Relaxed surfaces of ZnInAlO4 (Cmcm)

Miller indices refer to the conventional cell with roughly a = 5.8 Å, b = 8.9 Å, c = 6.4 Å. A slab's termination, or an adsorbate's site, needn't be the most stable one. Unless it was free, the lattice is the bulk crystal's, which may come from another functional.

A (112) slab (8 Al, 8 In, 32 O and 8 Zn atoms), relaxed in r2SCAN:
56
Lattice="5.2606 0 0 -1.08 11.5542 0 0 0 23.7983" pbc="T T F"
O 0.829 0.149 7.167
O 3.284 2.155 7.276
O 3.219 5.737 7.342
O -0.125 7.946 7.503
Al 4.866 1.419 7.706
Zn 1.837 7.255 7.769
In 2.274 3.916 7.875
In 4.276 9.833 7.95
Zn 2.302 0.742 8.341
O 0.474 2.853 8.292
Al 4.541 6.456 8.283
O 2.406 8.969 8.506
O 0.873 5.666 8.594
O 4.175 0.161 8.785
O 3.761 6.759 9.838
O 2.896 3.763 9.944
O -0.089 9.758 9.892
Zn -0.274 3.451 10.014
Al 1.643 9.296 10.085
O 1.671 1.123 10.172
In 2.043 5.71 10.546
In 4.137 11.53 10.688
Al 2.6 2.323 11.031
O 1.356 7.767 11.032
Zn -0.662 8.024 10.994
O 2.394 10.438 11.161
O 4.33 1.908 11.28
O 0.289 4.785 11.27
O 1.802 2.735 12.528
O 3.021 5.612 12.518
O 3.877 8.636 12.638
Al 4.751 5.197 12.767
Zn 1.673 11.05 12.804
O -0.346 11.307 12.766
In 2.134 7.545 13.11
In 0.047 1.811 13.252
O 0.419 6.398 13.626
Al -0.633 9.778 13.713
Zn 2.364 4.069 13.784
O 4.455 3.758 13.854
O 1.1 9.317 13.906
O 3.59 0.761 13.961
O 3.176 7.36 15.013
O 1.217 1.855 15.205
O 3.865 10.106 15.293
Al 2.81 1.064 15.516
O 1.617 4.667 15.507
Zn -0.212 6.779 15.457
In 1.995 9.241 15.848
In -0.184 3.604 15.924
Zn 0.253 0.265 16.029
Al 2.485 6.101 16.092
O 1.135 11.128 16.295
O 4.132 1.783 16.457
O 4.067 5.365 16.522
O 1.262 7.371 16.631

A (010) slab (6 Al, 6 In, 24 O and 6 Zn atoms), relaxed in r2SCAN:
42
Lattice="5.7754 0 0 0 6.3467 0 0 0 27.7032" pbc="T T F"
O 0 3.311 7.215
O 0 6.209 7.215
Zn 0 1.587 7.402
Al 0 4.76 8.058
O 1.421 4.76 9.296
O 4.355 4.76 9.296
O 1.466 1.587 9.579
O 4.309 1.587 9.579
In 2.888 3.185 9.582
In 2.888 6.335 9.582
Al 0 1.587 10.644
Zn 0 4.76 10.868
O 0 0.146 11.672
O 0 3.028 11.672
O 2.888 3.325 11.659
O 2.888 6.195 11.659
Zn 2.888 1.587 12.387
Al 2.888 4.76 12.613
O 1.507 4.76 13.758
O 4.268 4.76 13.758
In 0 0 13.852
O 1.507 1.587 13.945
O 4.268 1.587 13.945
In 0 3.173 13.852
Al 2.888 1.587 15.09
Zn 2.888 4.76 15.316
O 2.888 0.152 16.044
O 2.888 3.021 16.044
O 0 3.319 16.031
O 0 6.201 16.031
Zn 0 1.587 16.835
Al 0 4.76 17.059
In 2.888 0.012 18.121
In 2.888 3.161 18.121
O 1.466 4.76 18.124
O 4.309 4.76 18.124
O 1.421 1.587 18.407
O 4.355 1.587 18.407
Al 0 1.587 19.645
Zn 0 4.76 20.301
O 0 0.138 20.488
O 0 3.035 20.488

A (001) slab (8 Al, 8 In, 32 O and 8 Zn atoms), relaxed in r2SCAN:
56
Lattice="5.2606 0 0 -1.08 9.655 0 0 0 27.0333" pbc="T T F"
O 1.733 0.963 7.191
In -0.841 9.353 7.468
O 3.497 7.504 7.601
Al 2.543 1.537 8.625
O 0.997 5.919 8.645
O 4.303 0.997 8.693
O 2.904 3.283 8.703
Al -0.556 6.722 8.764
Zn 2.023 7.603 8.982
Zn 4.72 2.948 9.109
O 0.106 8.352 9.119
In 2.076 4.724 10.067
O 3.768 6.007 10.051
O 1.744 1.212 10.161
In -0.991 9.631 10.52
O 0.34 3.64 10.57
O 2.543 8.474 10.646
O 1.348 6.156 11.807
Zn -0.693 6.428 11.786
Zn 2.475 1.642 11.865
O 3.042 3.631 11.851
O 4.529 1.352 12
Al 4.763 3.137 12.025
Al 1.644 7.93 12.044
O -0.09 8.425 12.073
In 2.079 4.852 13.384
O 0.315 3.665 13.455
O 3.853 6.012 13.513
O 2.418 8.471 13.52
O 1.776 1.162 13.578
In -1.068 9.63 13.649
Al 2.588 1.691 15.008
O 2.822 3.476 15.034
O 1.1 6.058 14.961
Al -0.634 6.552 14.989
O 4.309 1.196 15.182
Zn 4.875 3.185 15.168
Zn 1.703 8.055 15.248
O -0.337 8.326 15.226
O 3.728 6.008 16.387
O 1.75 1.188 16.464
In 2.001 4.851 16.513
O 0.346 3.616 16.872
In 0.014 0.104 16.966
O 2.503 8.475 16.982
Zn 2.631 1.879 17.924
O 0.904 6.13 17.914
Zn 4.248 6.88 18.052
O 4.447 1.544 18.33
O 3.047 3.831 18.34
Al 1.566 7.761 18.269
Al 4.808 3.291 18.409
O 0.013 8.564 18.388
O 2.774 6.978 19.432
In 1.851 5.129 19.565
O 0.357 3.865 19.842

A (110) slab (10 Al, 10 In, 40 O and 10 Zn atoms), relaxed in r2SCAN with the first 26 atoms held:
70
Lattice="5.2606 0 0 0 6.3467 0 0 0 37.03" pbc="T T F"
O 1.404 3.31 14.847
O 1.404 6.21 14.847
O 4.119 4.76 14.89
O 3.897 1.587 15.036
Zn 0.7 1.587 15.31
Al 0.597 4.76 15.377
Al 3.653 1.587 16.825
Zn 3.551 4.76 16.893
O 0.353 4.76 17.166
O 0.131 1.587 17.312
O 2.846 0.137 17.355
O 2.846 3.036 17.355
In 1.08 0 18.515
In 1.08 3.173 18.515
O 4.575 3.31 19.675
O 2.029 4.76 19.718
O 4.575 6.21 19.675
O 1.807 1.587 19.864
Zn 3.87 1.587 20.137
Al 3.767 4.76 20.205
Al 1.563 1.587 21.653
Zn 1.46 4.76 21.72
O 3.524 4.76 21.994
O 3.301 1.587 22.14
O 0.756 0.137 22.183
O 0.756 3.036 22.183
O 1.765 0.11 7.51
Al 2.624 1.587 7.544
O 1.765 3.064 7.51
Zn 2.651 4.76 7.482
O 4.513 4.76 7.64
O 4.31 1.587 7.758
In 0.001 3.194 8.799
In 0.001 6.326 8.799
O 3.46 3.298 10.02
O 3.46 6.222 10.02
O 0.967 4.76 10.057
O 0.773 1.587 10.159
Zn 2.861 1.587 10.578
Al 2.688 4.76 10.573
Al 0.491 1.587 11.951
Zn 0.366 4.76 12.033
O 2.436 4.76 12.357
O 4.933 0.141 12.497
O 2.214 1.587 12.499
O 4.933 3.032 12.497
In 3.175 3.174 13.689
In 3.175 6.346 13.689
In 4.246 0.001 23.341
In 4.246 3.172 23.341
O 2.487 3.315 24.533
O 5.207 4.76 24.531
O 2.487 6.205 24.533
O 4.985 1.587 24.673
Zn 1.794 1.587 24.997
Al 1.669 4.76 25.079
Al 4.732 1.587 26.457
Zn 4.56 4.76 26.452
O 1.387 4.76 26.871
O 3.961 0.125 27.01
O 1.193 1.587 26.973
O 3.961 3.048 27.01
In 2.159 0.02 28.231
In 2.159 3.153 28.231
O 3.11 4.76 29.272
O 2.907 1.587 29.39
Zn 4.77 1.587 29.548
O 0.395 3.283 29.52
Al 4.797 4.76 29.486
O 0.395 6.237 29.52
